Relaxed crystal structures

Sr3Pd4Sb4 (Immm), relaxed in r2SCAN:
{"group": "Immm", "cell": {"a": 4.601, "b": 4.651, "c": 26.301}, "sites": [["Sr", "2a", 0, 0, 0], ["Sr", "4j", 0.5, 0, 0.3485], ["Pd", "4i", 0, 0, 0.2498], ["Pd", "4j", 0.5, 0, 0.0986], ["Sb", "4i", 0, 0, 0.4451], ["Sb", "4j", 0.5, 0, 0.1979]]}

Pd5Zn2As (Pbam), relaxed in r2SCAN:
{"group": "Pbam", "cell": {"a": 5.535, "b": 10.447, "c": 4.048}, "sites": [["Pd", "2a", 0, 0, 0], ["Pd", "4g", 0.1034, 0.2694, 0], ["Pd", "4h", 0.1834, 0.6014, 0.5], ["Zn", "4h", 0.1366, 0.8503, 0.5], ["As", "2c", 0, 0.5, 0]]}

Sr3Pd4Sb4 (Immm), relaxed in r2SCAN:
{"group": "Immm", "cell": {"a": 15.153, "b": 7.393, "c": 4.684}, "sites": [["Sr", "2d", 0.5, 0, 0.5], ["Sr", "4e", 0.1281, 0, 0], ["Pd", "8n", 0.3223, 0.1954, 0], ["Sb", "4f", 0.2189, 0.5, 0], ["Sb", "4h", 0, 0.197, 0.5]]}
